Relaxed structures: P63/mmc Hf(0001) on P-3m1 SrZn2As2(0001)

7 cells of Hf(0001) on 4 of SrZn2As2(0001), with [41-50] along [11-20]; the film is strained by −0.2% and −0.2% in the plane and +0.1% along its normal. The learned potential PET-MAD placed the film on the substrate, for up to three pairs of terminations. DFT then relaxed up to 6 Å on each side of the interface, with the rest of the substrate held and the rest of the film rigid, and the same atoms of each slab alone.

The interface (As32Hf35Sr16Zn32), relaxed in r2SCAN+rVV10:
115
Lattice="8.4045 0 0 -4.2022 7.2785 0 0 0 53.76" pbc="T T F"
Zn 2.1 1.214 7.397
Zn 6.303 1.214 7.397
Zn -0.001 4.853 7.397
Zn 4.202 4.853 7.397
As -0.003 2.425 7.745
As 4.199 2.425 7.745
As -2.104 6.065 7.745
As 2.098 6.065 7.745
Sr 0 0.004 9.851
Sr 4.203 0.004 9.851
Sr -2.101 3.643 9.851
Sr 2.101 3.643 9.851
As 2.101 1.213 11.822
As 6.303 1.213 11.822
As 0 4.852 11.822
As 4.202 4.852 11.822
Zn 0 2.426 12.542
Zn 4.202 2.426 12.542
Zn -2.101 6.065 12.542
Zn 2.101 6.065 12.542
Zn 2.101 1.213 14.41
Zn 6.303 1.213 14.41
Zn 0 4.852 14.41
Zn 4.202 4.852 14.41
As 0 2.426 15.131
As 4.202 2.426 15.131
As -2.101 6.065 15.131
As 2.101 6.065 15.131
Sr 0 0 17.1
Sr 4.202 0 17.1
Sr -2.101 3.639 17.1
Sr 2.101 3.639 17.1
As 2.101 1.213 19.069
As 6.303 1.213 19.069
As 0 4.852 19.069
As 4.202 4.852 19.069
Zn 0 2.426 19.789
Zn 4.202 2.426 19.789
Zn -2.101 6.065 19.789
Zn 2.101 6.065 19.789
Zn 2.101 1.213 21.657
Zn 6.303 1.213 21.657
Zn 0 4.852 21.657
Zn 4.202 4.852 21.657
As 0 2.426 22.377
As 4.202 2.426 22.377
As -2.101 6.065 22.377
As 2.101 6.065 22.377
Sr 0 0 24.346
Sr 4.202 0 24.346
Sr -2.101 3.639 24.346
Sr 2.101 3.639 24.346
As 2.101 1.213 26.316
As 6.303 1.213 26.316
As 0 4.852 26.316
As 4.202 4.852 26.316
Zn 0 2.426 27.036
Zn 4.202 2.426 27.036
Zn -2.101 6.065 27.036
Zn 2.101 6.065 27.036
Zn 2.101 1.213 28.904
Zn 6.303 1.213 28.904
Zn 0 4.852 28.904
Zn 4.202 4.852 28.904
As 0.002 2.427 29.569
As 4.198 2.408 29.634
As -2.086 6.071 29.636
As 2.09 6.076 29.637
Sr -0.004 0.101 31.524
Sr -2.04 3.587 31.518
Sr 2.004 3.611 31.538
Sr 4.194 0.002 31.756
As 4.201 4.874 32.961
As 2.171 1.331 33.889
As -0.139 4.857 33.903
As 6.268 1.019 34.013
Zn -0.059 2.402 34.091
Zn 4.402 2.845 34.208
Zn 2.314 5.659 34.24
Zn -2.532 6.059 34.211
Hf 0.681 0.607 36.285
Hf 6.566 2.749 36.325
Hf 1.263 3.819 36.275
Hf 4.229 4.828 36.291
Hf 3.625 1.659 36.468
Hf -1.138 5.839 36.495
Hf 1.83 6.945 36.546
Hf 0.013 2.385 38.764
Hf 2.989 3.481 38.8
Hf -2.428 4.433 38.84
Hf 3.689 6.555 38.83
Hf 2.398 0.318 38.864
Hf 5.42 1.387 38.888
Hf 0.625 5.459 38.869
Hf 0.605 0.658 41.38
Hf 3.607 1.698 41.38
Hf 6.609 2.738 41.38
Hf 1.206 3.777 41.38
Hf 4.207 4.817 41.38
Hf -1.195 5.857 41.38
Hf 1.806 6.897 41.38
Hf 2.408 0.309 43.943
Hf 5.41 1.348 43.943
Hf 0.007 2.388 43.943
Hf 3.009 3.428 43.943
Hf -2.394 4.468 43.943
Hf 0.608 5.508 43.943
Hf 3.609 6.547 43.943
Hf 0.609 0.655 46.368
Hf 3.61 1.694 46.368
Hf 6.612 2.734 46.368
Hf 1.209 3.774 46.368
Hf 4.211 4.814 46.368
Hf -1.192 5.853 46.368
Hf 1.809 6.893 46.368

The strained slab of P63/mmc Hf(0001) alone (Hf35), relaxed in r2SCAN+rVV10:
35
Lattice="8.4045 0 0 -4.2022 7.2785 0 0 0 23.04" pbc="T T F"
Hf 0.639 0.651 6.58
Hf 3.64 1.691 6.581
Hf 6.642 2.73 6.58
Hf 1.239 3.77 6.58
Hf 4.241 4.81 6.58
Hf -1.163 5.849 6.581
Hf 1.839 6.889 6.581
Hf 2.412 0.3 8.95
Hf 5.414 1.339 8.95
Hf 0.011 2.379 8.95
Hf 3.013 3.42 8.95
Hf -2.39 4.459 8.95
Hf 0.611 5.499 8.95
Hf 3.613 6.539 8.95
Hf 0.606 0.668 11.52
Hf 3.608 1.708 11.52
Hf 6.609 2.748 11.52
Hf 1.207 3.787 11.52
Hf 4.208 4.827 11.52
Hf -1.195 5.867 11.52
Hf 1.807 6.907 11.52
Hf 2.409 0.319 14.082
Hf 5.411 1.358 14.082
Hf 0.008 2.398 14.082
Hf 3.01 3.438 14.082
Hf -2.393 4.478 14.082
Hf 0.608 5.518 14.082
Hf 3.61 6.557 14.082
Hf 0.61 0.665 16.507
Hf 3.611 1.704 16.507
Hf 6.613 2.744 16.507
Hf 1.21 3.784 16.507
Hf 4.212 4.824 16.507
Hf -1.191 5.864 16.507
Hf 1.81 6.903 16.507
